Relaxed surfaces of PdTe (P63/mmc)

Miller indices refer to the conventional cell with roughly a = 4.2 Å, c = 5.7 Å. A slab's termination, or an adsorbate's site, needn't be the most stable one. Unless it was free, the lattice is the bulk crystal's, which may come from another functional.

A (0001) slab with Te beyond the crystal's formula (Pd4Te5), relaxed in r2SCAN:
9
Lattice="4.1825 0 0 -2.0913 3.6222 0 0 0 25.7571" pbc="T T F"
Te 0 2.415 7.313
Pd 0 0 8.565
Te 2.091 1.207 9.982
Pd 0 0 11.454
Te 0 2.415 12.879
Pd 0 0 14.303
Te 2.091 1.207 15.775
Pd 0 0 17.192
Te 0 2.415 18.444
